Relaxed structures from a DFT study of the reaction Si-O + HCl → Si-Cl + H-O of one molecule with one Si-O bond in amorphous silicon oxycarbide with 9% C and no H (modelled as Si42C10O64)

They can include metastable forms, forms that only their symmetry keeps from distorting, and reference structures, such as a clean host or a free molecule. Many lattices were held, and may come from another functional. Learned potentials proposed many of the starting structures, and made any amorphous part.

A cell of the film with the gas or its products, at a minimum along the reaction's path (10 C, 1 Cl, 1 H, 64 O and 42 Si atoms), relaxed in r2SCAN+rVV10:
118
Lattice="11.4653 -0.0098 0.0348 -0.0104 11.7536 -0.1837 0.0364 -0.1831 11.8966" pbc="T T T"
Si 0.836 6.228 -0.023
O 1.056 7.836 -0.009
Si 8.078 8.546 0.042
Si 5.219 9.414 0.178
O 3.332 0.685 0.302
O 0.198 10.306 0.345
Si 2.529 3.915 0.389
Si 5.566 3.903 0.637
O 9.259 5.3 0.632
C 9.772 8.191 0.837
O 1.11 3.286 0.899
Si 8.714 3.86 1.118
O 3.844 9.204 1.052
C 6.81 9.426 1.115
Si 9.97 6.46 1.519
C 7.765 1.119 1.639
C 3.891 3.899 1.646
C 0.236 5.834 1.719
O 9.013 10.686 1.65
Si 0.306 10.921 1.819
Si 7.428 11.096 1.846
Si 3.107 0.235 1.857
O 11.089 0.617 1.897
C 7.011 4.032 1.875
O 4.096 6.763 1.941
Si 0.152 3.884 2.098
O 1.884 11.027 2.1
O 4.524 11.402 2.157
Si 9.627 1.206 2.325
Si 9.582 9.315 2.333
C 9.927 3.096 2.369
Si 3.722 8.284 2.383
O 6.768 6.848 2.514
O 2.856 1.541 2.732
Si 6.811 8.456 2.671
Si 6.962 2.421 2.81
Si 3.865 5.396 2.781
O 2.135 8.126 2.838
O 11.032 9.841 2.885
O 9.304 6.444 3.005
Si 3.917 2.681 3.113
Si 1.208 6.756 3.123
Si 6.706 5.365 3.17
O 5.436 2.104 3.305
O 8.328 8.854 3.304
O 6.743 11.229 3.382
O 0.852 3.496 3.525
C 5.199 8.958 3.497
Si 5.161 10.784 3.507
O 5.191 5.028 3.636
O 9.509 0.52 3.811
C 2.441 5.691 3.995
O 7.906 2.719 4.142
Si 9.489 3.248 4.222
O 0.029 7.028 4.236
H 8.74 0.609 4.384
Si 10.062 6.287 4.434
O 3.273 3.19 4.541
Si 1.888 4.065 4.627
O 7.44 5.403 4.625
O 10.062 4.696 4.697
O 4.2 11.256 4.731
O 4.536 6.997 5.086
Si 5.436 8.292 5.197
Si 3.043 6.62 5.477
O 9.277 6.941 5.67
O 6.888 7.782 5.673
Cl 10.183 2.228 5.871
Si 7.745 6.426 5.856
O 2.122 7.924 5.872
O 1.17 4.157 6.085
Si 4.116 10.677 6.25
O 4.938 9.289 6.348
O 2.643 10.331 6.833
O 3.382 5.83 6.868
O 7.562 5.634 7.237
Si 1.95 8.892 7.19
O 4.982 -0.018 7.253
Si 0.89 4.487 7.649
O 0.42 9.2 7.625
O 1.237 6.039 8.071
O 10.826 4.559 8.229
Si 2.803 6.424 8.271
O 2.792 8.052 8.361
O 1.903 3.534 8.504
O 10.277 7.3 8.495
Si 5.754 0.073 8.64
O 9.459 10.054 8.589
O 6.583 1.452 8.662
Si 10.64 8.88 8.675
O 6.831 10.647 8.745
Si 7.48 5.337 8.824
O 4.582 3.166 8.878
O 7.072 3.842 9.232
Si 10.419 5.828 9.227
Si 3.22 3.831 9.412
O 3.424 5.479 9.428
O 6.324 6.326 9.39
Si 6 2.694 9.53
O 8.878 5.541 9.592
Si 8.221 10.52 9.602
O 4.516 0.253 9.699
O 11.137 8.949 10.189
O 11.337 5.777 10.609
O 8.195 9.233 10.58
O 8.26 0.148 10.734
O 3.023 3.107 10.859
Si 6.04 6.532 10.969
O 5.168 7.908 11.095
Si 4.732 0.473 11.293
C 5.91 2.063 11.363
O 5.338 10.727 11.434
O 5.539 5.09 11.588
Si 7.697 1.384 11.72
O 8.68 2.71 11.676
O 7.459 6.906 11.661
Si 11.3 8.662 11.742
O 2.281 5.279 11.81

A cell of the film after the reaction (10 C, 1 Cl, 1 H, 64 O and 42 Si atoms), relaxed in r2SCAN+rVV10:
118
Lattice="11.4653 -0.0098 0.0348 -0.0104 11.7536 -0.1837 0.0364 -0.1831 11.8966" pbc="T T T"
Si 0.836 6.217 -0.03
O 1.055 7.825 -0.02
Si 8.074 8.542 0.044
Si 5.218 9.409 0.177
O 3.326 0.68 0.294
O 0.193 10.293 0.342
Si 2.532 3.905 0.384
Si 5.569 3.894 0.636
O 9.261 5.293 0.623
C 9.773 8.182 0.837
O 1.112 3.277 0.895
O 3.839 9.195 1.047
Si 8.71 3.854 1.107
C 6.809 9.425 1.115
Si 9.97 6.449 1.517
C 7.774 1.116 1.644
C 3.892 3.888 1.642
O 9.014 10.676 1.633
C 0.238 5.826 1.713
Si 3.104 0.23 1.849
Si 0.31 10.912 1.81
O 11.111 0.618 1.904
C 7.012 4.025 1.871
O 4.088 6.753 1.929
Si 7.43 11.095 1.867
Si 0.155 3.882 2.09
O 1.885 11.017 2.097
O 4.515 11.392 2.149
Si 9.633 1.2 2.305
Si 9.577 9.31 2.326
C 9.93 3.092 2.356
Si 3.714 8.274 2.376
O 6.766 6.844 2.499
O 2.854 1.535 2.728
Si 6.804 8.452 2.667
Si 6.972 2.418 2.829
Si 3.867 5.387 2.772
O 2.125 8.118 2.828
O 11.019 9.86 2.896
O 9.305 6.418 3.003
Si 3.921 2.672 3.11
Si 1.208 6.743 3.12
Si 6.708 5.365 3.164
O 5.439 2.097 3.305
O 8.328 8.843 3.298
O 6.718 11.207 3.377
O 0.853 3.501 3.521
C 5.184 8.941 3.496
Si 5.145 10.77 3.5
O 5.192 5.023 3.627
O 9.314 0.534 3.767
C 2.449 5.688 3.991
O 7.89 2.792 4.157
Si 9.475 3.248 4.196
O 0.027 7.003 4.235
Si 10.056 6.271 4.437
H 9.969 0.479 4.475
O 3.272 3.182 4.537
Si 1.893 4.064 4.623
O 7.429 5.432 4.623
O 10.042 4.68 4.721
O 4.179 11.244 4.722
O 4.557 6.976 5.111
Si 5.435 8.289 5.199
Si 3.053 6.611 5.477
O 9.28 6.944 5.669
O 6.896 7.808 5.679
Cl 10.296 2.173 5.78
Si 7.742 6.444 5.856
O 2.132 7.918 5.867
O 1.172 4.159 6.08
Si 4.106 10.673 6.244
O 4.923 9.284 6.346
O 2.633 10.328 6.833
O 3.371 5.816 6.869
O 4.974 -0.023 7.246
O 7.56 5.644 7.234
Si 1.95 8.884 7.187
Si 0.892 4.485 7.645
O 0.416 9.187 7.618
O 1.233 6.036 8.077
O 10.825 4.55 8.218
Si 2.802 6.417 8.272
O 2.792 8.046 8.359
O 1.903 3.529 8.498
O 10.274 7.289 8.495
Si 5.751 0.066 8.633
O 9.454 10.042 8.586
O 6.582 1.444 8.658
Si 10.636 8.87 8.671
O 6.827 10.638 8.742
Si 7.477 5.334 8.819
O 4.58 3.156 8.873
O 7.067 3.837 9.219
Si 10.417 5.816 9.222
Si 3.22 3.823 9.408
O 3.425 5.471 9.427
O 6.323 6.321 9.39
Si 6 2.686 9.524
O 8.877 5.527 9.587
Si 8.215 10.512 9.6
O 4.513 0.246 9.693
O 11.135 8.944 10.184
O 11.336 5.762 10.603
O 8.196 9.225 10.579
O 8.257 0.139 10.734
O 3.02 3.097 10.853
Si 6.041 6.525 10.97
O 5.169 7.9 11.097
Si 4.729 0.465 11.286
C 5.908 2.054 11.359
O 5.331 10.719 11.428
O 5.54 5.082 11.586
Si 7.693 1.374 11.721
O 8.676 2.7 11.667
O 7.462 6.9 11.658
Si 11.297 8.649 11.736
O 2.281 5.269 11.805

A cell of the film with the gas or its products, at a minimum along the reaction's path (10 C, 1 Cl, 1 H, 64 O and 42 Si atoms), relaxed in r2SCAN+rVV10:
118
Lattice="11.5211 0.0333 0.2848 0.0338 11.5168 0.5109 0.2905 0.5199 11.7174" pbc="T T T"
O 0.246 8.841 0.492
Si 11.062 0.73 0.619
Si 7.917 7.421 0.666
O 4.877 2.662 0.86
C 4.295 5.524 0.877
O 9.727 1.343 1.34
O 1.621 4.459 1.417
Si 0.412 3.333 1.513
O 6.957 4.511 1.509
O 11.36 6.439 1.455
O 2.718 1.256 1.61
Si 9.977 5.602 1.636
O 6.613 7.101 1.583
O 8.791 8.425 1.613
Si 5.879 5.712 1.883
O 10.468 4.101 1.973
Si 0.524 9.296 2.016
Si 3.99 2.149 2.113
Si 2.944 5.123 2.149
C 0.261 11.125 2.196
O 7.411 1.415 2.369
Si 1.489 0.659 2.541
O 1.98 8.845 2.542
Si 8.922 1.042 2.689
O 9.268 6.255 2.934
O 4.883 1.139 3.013
C 0.755 2.32 3.096
O 2.584 6.439 3.073
Si 9.204 7.888 3.116
C 3.573 3.667 3.167
Si 6.329 1.619 3.537
O 5.538 5.613 3.461
C 10.757 8.689 3.64
O 9.067 10.981 3.606
Si 2.463 7.917 3.785
O 6.308 3.178 3.877
Si 10.578 10.493 3.863
O 9.553 1.744 4.009
Si 2.092 3.197 4.112
Si 5.095 4.191 4.127
O 2.18 11.205 4.202
O 8.094 8.066 4.268
O 3.894 8.543 4.272
Si 10.896 2.366 4.644
O 1.399 4.555 4.702
O 6.802 0.837 4.831
O 10.43 3.854 5.125
O 2.56 2.194 5.315
Si 1.352 10.344 5.332
O 11.3 10.832 5.292
O 11.01 6.388 5.427
Si 11.188 8.005 5.365
C 1.419 8.427 5.353
O 5.037 4.299 5.734
Si 11.499 4.893 5.733
O 3.603 6.467 5.703
O 5.893 7.722 5.66
Si 4.327 7.948 5.72
Si 7.374 8.303 5.675
O 7.337 9.888 5.926
O 11.566 1.712 6.012
Si 1.556 1.358 6.279
O 4.961 10.907 6.433
Si 6.56 11.207 6.401
Si 4.169 5.268 6.653
O 10.336 8.59 6.655
O 8.058 7.581 6.946
C 1.926 11.063 6.902
O 0.263 4.558 7.02
O 2.955 4.407 7.233
Si 1.866 8.056 7.214
C 3.675 8.62 7.383
Si 3.705 10.554 7.402
O 1.84 1.767 7.83
O 5.001 6.048 7.802
O 1.642 6.564 7.831
Si 9.221 8.286 7.82
O 7.202 11.707 7.787
Si 1.572 4.933 7.896
Cl 7.863 4.111 7.96
O 0.872 8.953 8.203
Si 0.908 10.557 8.407
Si 4.635 7.457 8.541
O 8.693 9.648 8.54
O 3.966 11.561 8.706
Si 2.65 0.794 8.892
H 6.998 4.388 8.874
O 11.044 11.42 8.9
O 9.681 7.252 8.974
O 5.996 8.182 9.044
Si 7.83 10.938 9.056
O 1.564 4.196 9.32
O 10.462 2.413 9.538
Si 10.286 0.788 9.573
O 1.755 11.004 9.742
O 3.861 6.95 9.875
O 8.763 11.915 9.935
O 10.719 5.051 10.049
O 6.518 10.557 9.961
O 2.841 1.786 10.132
Si 10.263 6.589 10.326
Si 6.227 9.042 10.411
Si 2.195 3.263 10.492
Si 10.524 3.57 10.702
O 11.607 7.466 10.673
O 3.579 4.107 10.827
O 6.467 4.735 10.873
O 7.644 8.629 11.056
O 8.984 3.698 11.365
Si 3.976 7.394 11.439
O 4.953 8.731 11.389
O 10.922 11.905 11.543
C 0.582 2.951 11.556
Si 4.961 4.483 11.611
Si 7.938 4.896 11.738
C 9.13 6.418 11.829
O 2.431 7.682 11.813
Si 0.832 7.832 11.755

A cell of the film after the reaction (10 C, 1 Cl, 1 H, 64 O and 42 Si atoms), relaxed in r2SCAN+rVV10:
118
Lattice="11.5211 0.0333 0.2848 0.0338 11.5168 0.5109 0.2905 0.5199 11.7174" pbc="T T T"
O 0.263 8.882 0.492
Si 10.99 0.709 0.634
Si 8.026 7.434 0.635
O 4.787 2.618 0.791
C 4.251 5.458 0.778
O 6.87 4.46 0.902
O 9.664 1.29 1.369
O 6.687 6.985 1.436
Si 0.411 3.325 1.533
O 2.678 1.223 1.6
O 1.548 4.509 1.584
Si 5.902 5.6 1.61
O 11.526 6.526 1.558
Si 10.144 5.685 1.687
O 8.748 8.469 1.672
O 10.5 4.142 1.984
Si 0.517 9.306 2.034
Si 3.957 2.114 2.08
Si 2.955 5.124 2.153
C 0.227 11.124 2.211
O 7.373 1.303 2.354
Si 1.465 0.64 2.546
O 1.979 8.858 2.557
Si 8.886 0.997 2.726
O 4.84 1.095 2.982
O 9.341 6.284 2.954
C 0.747 2.294 3.101
C 3.588 3.647 3.144
O 2.695 6.464 3.071
O 5.694 5.46 3.213
Si 9.206 7.907 3.152
Si 6.292 1.533 3.51
C 10.768 8.696 3.652
O 9.055 10.95 3.686
O 6.328 3.092 3.84
Si 2.511 7.934 3.781
Si 10.58 10.49 3.898
O 9.532 1.741 4.021
Si 5.153 4.16 4.027
Si 2.099 3.188 4.093
O 2.181 11.187 4.193
O 8.119 8.025 4.331
O 3.941 8.577 4.275
Si 10.89 2.351 4.645
O 1.417 4.56 4.667
O 6.782 0.763 4.804
O 10.444 3.851 5.104
O 2.56 2.186 5.303
C 1.452 8.41 5.345
Si 1.372 10.326 5.334
O 11.32 10.829 5.315
O 11.024 6.385 5.434
Si 11.219 7.998 5.351
O 5.12 4.393 5.63
Si 11.519 4.886 5.704
O 3.625 6.495 5.682
O 5.928 7.681 5.713
Si 4.364 7.969 5.718
Si 7.418 8.257 5.748
O 11.569 1.705 6.017
O 7.358 9.841 5.992
Si 1.564 1.342 6.269
O 4.97 10.868 6.433
Si 6.566 11.167 6.411
Si 4.202 5.277 6.589
O 10.367 8.62 6.621
C 1.946 11.047 6.897
O 0.295 4.528 6.981
O 8.134 7.553 7.02
O 3.003 4.385 7.158
Si 1.89 8.018 7.202
C 3.689 8.61 7.374
Si 3.715 10.537 7.406
O 1.869 1.734 7.819
Si 1.614 4.876 7.85
O 4.997 6.022 7.804
O 1.683 6.516 7.814
Si 9.317 8.319 7.839
O 7.201 11.715 7.78
O 0.9 8.924 8.186
Si 0.934 10.528 8.398
Si 4.65 7.468 8.52
O 8.744 9.678 8.528
O 3.991 11.539 8.71
Si 2.671 0.766 8.889
O 11.072 11.393 8.894
O 9.942 7.379 8.992
O 6.016 8.199 9.002
Si 7.866 10.959 9.041
O 1.597 4.06 9.229
O 8.755 0.46 9.368
H 5.288 4.761 9.41
Si 10.32 0.798 9.541
O 10.552 2.419 9.473
Cl 7.658 5.516 9.601
O 1.778 10.971 9.734
O 3.863 6.972 9.852
O 10.845 5.074 10.025
O 6.585 10.544 9.969
O 2.825 1.754 10.142
O 5.344 4.132 10.143
Si 10.489 6.642 10.324
O 0.353 7.388 10.414
Si 6.323 9.013 10.384
Si 2.008 3.137 10.506
Si 10.636 3.567 10.652
O 7.764 8.607 10.996
O 3.012 4.089 11.289
O 9.166 3.704 11.371
Si 4.035 7.399 11.417
O 5.078 8.678 11.385
Si 4.576 4.347 11.531
Si 8.325 5.079 11.491
O 10.894 11.903 11.531
C 0.497 2.901 11.564
Si 0.964 7.886 11.807
C 9.418 6.534 11.873
O 2.559 7.835 11.871

A cell of the film with the gas or its products, at a minimum along the reaction's path (10 C, 1 Cl, 1 H, 64 O and 42 Si atoms), relaxed in r2SCAN+rVV10:
118
Lattice="11.5211 0.0333 0.2848 0.0338 11.5168 0.5109 0.2905 0.5199 11.7174" pbc="T T T"
O 0.248 8.839 0.494
Si 11.066 0.728 0.618
Si 7.92 7.424 0.668
O 4.883 2.664 0.862
C 4.294 5.53 0.886
O 9.727 1.338 1.336
O 1.618 4.461 1.425
Si 0.414 3.331 1.515
O 6.959 4.516 1.519
O 11.363 6.436 1.451
O 2.722 1.253 1.607
Si 9.981 5.6 1.635
O 6.615 7.105 1.584
O 8.797 8.424 1.615
Si 5.879 5.718 1.889
O 10.468 4.096 1.969
Si 0.53 9.294 2.018
Si 3.993 2.146 2.111
Si 2.943 5.123 2.154
C 0.266 11.123 2.196
O 7.417 1.415 2.365
Si 1.495 0.656 2.539
O 1.986 8.844 2.545
Si 8.927 1.039 2.688
O 9.275 6.251 2.935
O 4.886 1.134 3.008
C 0.761 2.316 3.095
O 2.583 6.436 3.08
Si 9.212 7.884 3.116
C 3.577 3.664 3.164
Si 6.332 1.614 3.532
O 5.541 5.613 3.466
C 10.762 8.687 3.641
O 9.072 10.978 3.604
Si 2.468 7.916 3.789
O 6.31 3.171 3.877
Si 10.583 10.492 3.864
O 9.562 1.738 4.008
Si 2.1 3.192 4.112
Si 5.098 4.187 4.126
O 2.185 11.201 4.199
O 8.096 8.05 4.263
O 3.902 8.532 4.278
Si 10.905 2.362 4.643
O 1.409 4.548 4.706
O 6.808 0.82 4.817
O 10.441 3.851 5.117
O 2.572 2.186 5.31
Si 1.359 10.341 5.333
O 11.306 10.83 5.292
O 11.018 6.385 5.423
Si 11.196 8.001 5.365
C 1.426 8.426 5.355
O 5.042 4.297 5.729
Si 11.507 4.89 5.73
O 3.606 6.455 5.715
O 5.898 7.703 5.664
Si 4.331 7.933 5.725
Si 7.378 8.283 5.671
O 7.343 9.869 5.912
O 11.579 1.713 6.012
Si 1.569 1.355 6.278
O 4.972 10.896 6.434
Si 6.571 11.188 6.388
Si 4.175 5.252 6.664
O 10.344 8.583 6.656
O 8.07 7.561 6.939
C 1.937 11.06 6.901
O 0.261 4.559 7.019
O 2.948 4.401 7.229
Si 1.872 8.053 7.218
C 3.683 8.613 7.387
Si 3.715 10.548 7.404
O 1.853 1.767 7.827
O 5.01 6.038 7.806
O 1.641 6.562 7.835
Si 9.228 8.276 7.818
O 7.232 11.683 7.763
Si 1.573 4.931 7.895
O 0.879 8.954 8.205
Si 0.921 10.559 8.408
Si 4.643 7.447 8.544
O 8.701 9.632 8.543
Cl 5.899 2.707 8.566
O 3.977 11.559 8.704
Si 2.666 0.799 8.893
O 11.056 11.424 8.898
O 9.68 7.232 8.968
O 6.006 8.168 9.048
Si 7.838 10.928 9.049
H 6.329 3.687 9.293
O 1.561 4.195 9.321
O 10.44 2.416 9.538
Si 10.291 0.785 9.57
O 1.768 11.007 9.74
O 3.867 6.943 9.879
O 6.52 10.551 9.945
O 8.771 11.902 9.93
O 10.708 5.045 10.047
O 2.833 1.784 10.141
Si 10.264 6.586 10.328
Si 6.23 9.04 10.407
Si 2.192 3.262 10.493
Si 10.522 3.566 10.71
O 11.607 7.464 10.671
O 3.56 4.118 10.855
O 6.464 4.747 10.886
O 7.648 8.635 11.06
O 8.972 3.7 11.359
Si 3.978 7.395 11.439
O 4.956 8.732 11.387
O 10.933 11.907 11.538
C 0.579 2.951 11.556
Si 4.951 4.488 11.623
Si 7.937 4.901 11.748
C 9.132 6.418 11.831
O 2.433 7.684 11.809
Si 0.834 7.832 11.753

A cell of the film after the reaction (10 C, 1 Cl, 1 H, 64 O and 42 Si atoms), relaxed in r2SCAN+rVV10:
118
Lattice="11.5211 0.0333 0.2848 0.0338 11.5168 0.5109 0.2905 0.5199 11.7174" pbc="T T T"
O 0.253 8.848 0.488
Si 10.95 0.689 0.633
Si 8.003 7.421 0.652
O 4.775 2.556 0.849
C 4.264 5.394 0.752
O 6.895 4.406 1.044
O 9.61 1.264 1.352
O 6.661 6.961 1.447
Si 0.376 3.302 1.531
O 1.543 4.461 1.541
O 2.651 1.191 1.616
Si 5.896 5.569 1.645
O 11.517 6.499 1.574
Si 10.124 5.675 1.706
O 8.719 8.457 1.691
O 10.476 4.128 2
Si 0.485 9.278 2.032
Si 3.922 2.069 2.134
Si 2.936 5.083 2.137
C 0.189 11.102 2.209
O 7.323 1.263 2.37
Si 1.425 0.614 2.55
O 1.946 8.829 2.553
Si 8.845 0.971 2.719
O 4.801 1.064 3.049
O 9.324 6.271 2.977
O 2.678 6.435 3.036
C 0.711 2.274 3.101
C 3.551 3.62 3.156
O 5.618 5.47 3.242
Si 9.18 7.893 3.164
Si 6.263 1.523 3.539
C 10.742 8.676 3.66
O 9.024 10.928 3.686
O 6.296 3.092 3.822
Si 2.478 7.898 3.771
Si 10.548 10.467 3.9
O 9.495 1.725 4.006
Si 5.112 4.146 4.04
Si 2.057 3.171 4.099
O 2.142 11.161 4.194
O 8.094 8.022 4.339
O 3.896 8.555 4.268
Si 10.85 2.33 4.641
O 1.376 4.55 4.655
O 6.762 0.786 4.849
O 10.407 3.83 5.106
O 2.511 2.174 5.314
C 1.418 8.381 5.346
Si 1.336 10.297 5.335
O 11.285 10.804 5.319
O 10.983 6.363 5.443
Si 11.181 7.976 5.365
O 5.082 4.351 5.642
Si 11.483 4.865 5.705
O 3.59 6.467 5.664
O 5.891 7.69 5.68
Si 4.324 7.946 5.71
Si 7.378 8.258 5.746
O 11.522 1.679 6.013
O 7.326 9.843 5.995
Si 1.516 1.318 6.271
O 4.937 10.867 6.44
Si 6.533 11.164 6.43
Si 4.181 5.265 6.593
O 10.326 8.584 6.64
C 1.906 11.024 6.897
O 0.274 4.498 6.977
O 8.077 7.54 7.018
O 2.984 4.38 7.18
Si 1.861 7.997 7.205
C 3.662 8.592 7.375
Si 3.679 10.518 7.406
O 5.015 6.049 7.741
O 1.814 1.709 7.823
O 1.645 6.498 7.816
O 7.163 11.699 7.806
Si 1.585 4.86 7.853
Si 9.26 8.285 7.85
O 0.858 8.897 8.182
Si 0.887 10.5 8.393
Si 4.647 7.443 8.51
O 8.701 9.652 8.537
O 3.945 11.522 8.713
Si 2.616 0.734 8.889
O 11.027 11.371 8.891
O 9.843 7.327 9.011
O 6.01 8.163 9.013
Si 7.822 10.927 9.06
O 1.547 4.046 9.234
Si 10.279 0.77 9.546
O 10.494 2.394 9.48
H 7.027 5.166 9.604
O 1.731 10.935 9.731
Cl 5.495 3.723 9.802
O 3.849 6.924 9.829
O 8.748 11.94 9.903
O 10.783 5.055 10.013
O 6.534 10.513 9.977
O 2.755 1.714 10.15
O 7.57 5.704 10.196
Si 10.43 6.618 10.341
O 0.306 7.36 10.416
Si 6.303 8.976 10.397
Si 1.959 3.113 10.498
Si 10.562 3.555 10.648
O 7.748 8.623 11.026
O 3.034 4.038 11.235
O 9.073 3.714 11.322
Si 4.02 7.341 11.393
O 5.052 8.625 11.388
Si 8.264 5.107 11.543
O 10.872 11.878 11.529
C 0.448 2.891 11.563
Si 4.579 4.26 11.564
Si 0.942 7.846 11.805
C 9.4 6.524 11.909
O 2.54 7.76 11.857

A cell of the film with the gas or its products, at a minimum along the reaction's path (10 C, 1 Cl, 1 H, 64 O and 42 Si atoms), relaxed in r2SCAN+rVV10:
118
Lattice="11.4653 -0.0098 0.0348 -0.0104 11.7536 -0.1837 0.0364 -0.1831 11.8966" pbc="T T T"
Si 0.88 6.225 -0.096
O 1.088 7.834 -0.057
Si 8.141 8.547 0.081
O 3.362 0.56 0.248
Si 5.32 9.419 0.217
Si 2.559 3.912 0.297
O 0.193 10.289 0.395
O 9.268 5.376 0.494
Si 5.583 3.896 0.56
O 1.134 3.293 0.79
Si 8.724 3.909 0.917
C 9.803 8.208 0.92
O 3.927 9.184 1.065
C 6.924 9.451 1.176
Si 9.997 6.422 1.504
C 7.887 1.104 1.639
C 3.906 3.883 1.558
C 0.283 5.838 1.638
C 7.037 4.029 1.743
Si 3.144 0.158 1.816
O 4.131 6.734 1.902
Si 0.374 10.839 1.893
O 11.177 0.545 2.005
Si 0.175 3.916 1.968
Si 7.502 11.12 1.971
C 9.947 3.194 2.088
O 1.961 10.923 2.108
O 9.087 10.758 2.168
O 4.557 11.367 2.168
Si 9.796 1.325 2.336
O 6.804 6.81 2.447
Si 3.761 8.243 2.379
Si 9.643 9.259 2.486
O 2.848 1.507 2.605
Si 6.971 2.424 2.7
Si 3.905 5.351 2.718
Si 6.876 8.405 2.694
O 2.164 8.067 2.83
Si 3.916 2.639 2.995
O 9.365 6.164 2.995
O 11.15 9.724 2.962
O 5.438 2.069 3.146
Si 6.745 5.32 3.093
Si 1.243 6.677 3.091
O 0.843 3.509 3.412
O 8.394 8.671 3.388
O 6.736 11.236 3.446
C 5.249 8.908 3.505
Si 5.176 10.739 3.52
O 5.231 4.965 3.555
Si 9.437 3.1 3.908
C 2.499 5.63 3.941
O 9.878 1.513 4.01
O 7.812 2.865 4.039
O 0.055 6.74 4.241
O 3.272 3.115 4.436
Si 10.094 5.969 4.446
Si 1.897 4.002 4.54
O 7.433 5.39 4.566
O 4.191 11.177 4.739
O 10.036 4.346 4.766
O 4.609 6.923 5.076
Si 5.5 8.227 5.199
Si 3.099 6.552 5.423
O 9.346 6.697 5.668
O 6.965 7.743 5.676
Cl 0.54 0.561 5.779
Si 7.766 6.343 5.826
O 2.183 7.865 5.843
O 1.157 4.077 5.998
Si 4.172 10.601 6.257
O 4.975 9.206 6.355
H 1.353 -0.081 6.544
O 3.41 5.729 6.799
O 2.699 10.261 6.868
O 5.052 -0.091 7.237
O 7.519 5.555 7.199
Si 2.01 8.801 7.188
Si 0.918 4.416 7.571
O 0.495 9.14 7.654
O 1.281 5.962 8.005
O 10.858 4.505 8.164
Si 2.853 6.322 8.209
O 2.861 7.947 8.332
O 1.933 3.452 8.412
O 10.327 7.261 8.473
Si 5.823 0.004 8.627
O 6.648 1.388 8.65
O 9.509 10.007 8.571
Si 10.686 8.836 8.682
O 6.895 10.578 8.741
O 4.599 3.027 8.811
Si 7.484 5.302 8.792
O 7.038 3.825 9.219
Si 10.452 5.774 9.17
Si 3.251 3.73 9.326
O 3.486 5.37 9.346
O 6.387 6.346 9.373
Si 6.025 2.624 9.498
O 8.909 5.475 9.519
Si 8.285 10.48 9.596
O 4.58 0.16 9.681
O 11.118 8.928 10.217
O 11.379 5.749 10.544
O 8.279 9.226 10.615
O 8.323 0.116 10.709
O 3.043 3.056 10.79
Si 6.102 6.545 10.953
O 5.257 7.934 11.108
Si 4.781 0.421 11.271
C 5.929 2.012 11.337
O 8.649 2.713 11.515
O 5.564 5.099 11.53
O 5.459 10.721 11.461
Si 7.745 1.346 11.688
O 2.324 5.277 11.714
O 7.514 6.922 11.656
Si 11.317 8.65 11.77

A cell of the film after the reaction (10 C, 1 Cl, 1 H, 64 O and 42 Si atoms), relaxed in r2SCAN+rVV10:
118
Lattice="11.4653 -0.0098 0.0348 -0.0104 11.7536 -0.1837 0.0364 -0.1831 11.8966" pbc="T T T"
Si 11.285 8.78 -0.058
Si 0.779 6.188 -0.035
O 1.076 7.781 0.066
Si 8.221 8.63 0.123
Si 5.45 9.55 0.244
O 3.493 0.752 0.32
Si 2.524 3.925 0.332
O 0.167 10.29 0.312
Si 5.563 4.031 0.595
O 9.146 5.465 0.599
O 1.149 3.214 0.846
Si 8.683 3.966 0.987
C 9.833 8.237 1.025
O 4.102 9.36 1.136
C 7.02 9.51 1.221
C 7.824 1.178 1.541
O 11.129 0.744 1.626
C 3.87 4.06 1.594
Si 9.937 6.421 1.649
C 0.161 5.666 1.658
Si 0.371 11.09 1.677
C 6.993 4.09 1.802
Si 3.223 0.334 1.861
O 1.939 11.169 1.855
Si 7.531 11.211 1.889
Si 0.12 3.804 1.993
O 9.139 10.892 1.996
C 9.87 3.167 2.144
O 3.924 7.046 2.064
Si 9.706 1.283 2.193
O 4.568 11.482 2.308
O 6.941 6.922 2.53
Si 4.129 8.57 2.549
Si 9.785 9.439 2.479
O 2.845 1.649 2.673
Si 6.915 2.438 2.674
Si 3.806 5.568 2.734
Si 7.099 8.522 2.778
O 11.174 10.205 2.947
Si 3.89 2.812 3.029
O 0.406 7.925 2.98
O 5.377 2.175 3.134
Si 6.721 5.405 3.103
O 9.35 6.084 3.159
Si 0.841 6.387 3.237
O 6.874 11.455 3.402
O 0.821 3.507 3.467
O 5.17 5.256 3.541
O 8.597 8.851 3.458
H 0.654 8.636 3.584
C 5.585 9.086 3.608
Si 5.349 10.925 3.612
Cl 2.654 9.327 3.724
O 9.851 1.295 3.879
Si 9.355 2.864 3.935
C 2.411 5.757 3.954
O 7.74 2.666 4.052
O 3.284 3.289 4.475
Si 1.854 4.088 4.587
O 7.366 5.263 4.593
Si 9.902 5.616 4.64
O 11.451 5.976 4.616
O 4.426 11.35 4.862
O 9.81 4.013 4.961
O 4.393 7.263 5.028
Si 5.548 8.327 5.261
Si 2.977 6.677 5.449
O 6.901 7.606 5.733
O 9.223 6.45 5.834
Si 7.628 6.184 5.896
O 1.94 7.835 5.994
O 1.203 4.032 6.081
Si 4.268 10.679 6.333
O 5.167 9.339 6.442
O 3.452 5.826 6.771
O 2.786 10.242 6.837
O 7.269 5.397 7.234
Si 2.029 8.858 7.277
O 5.042 0.018 7.367
Si 0.937 4.435 7.634
O 0.564 9.276 7.814
O 1.338 5.964 8.069
O 10.867 4.551 8.189
Si 2.908 6.35 8.219
O 10.381 7.305 8.396
O 2.922 7.977 8.37
O 1.917 3.462 8.506
O 9.58 10.072 8.631
Si 5.88 0.075 8.708
O 6.693 1.47 8.72
Si 10.72 8.864 8.737
O 4.593 3.039 8.815
Si 7.411 5.347 8.836
O 6.961 10.65 8.78
Si 10.436 5.84 9.154
O 3.546 5.383 9.344
Si 3.262 3.752 9.369
O 7 3.915 9.398
O 8.874 5.588 9.438
O 6.359 6.445 9.397
Si 6.005 2.687 9.546
Si 8.356 10.579 9.633
O 4.653 0.205 9.779
O 11.069 8.767 10.284
O 11.281 5.799 10.583
O 8.386 0.253 10.677
O 8.356 9.366 10.695
O 3.099 3.085 10.845
Si 6.131 6.682 10.978
O 5.322 8.096 11.114
Si 4.884 0.554 11.34
C 5.941 2.14 11.361
O 8.66 2.838 11.534
Si 7.759 1.468 11.641
O 5.567 5.277 11.628
O 7.565 7.037 11.636
O 5.613 10.888 11.576
O 2.212 5.244 11.684
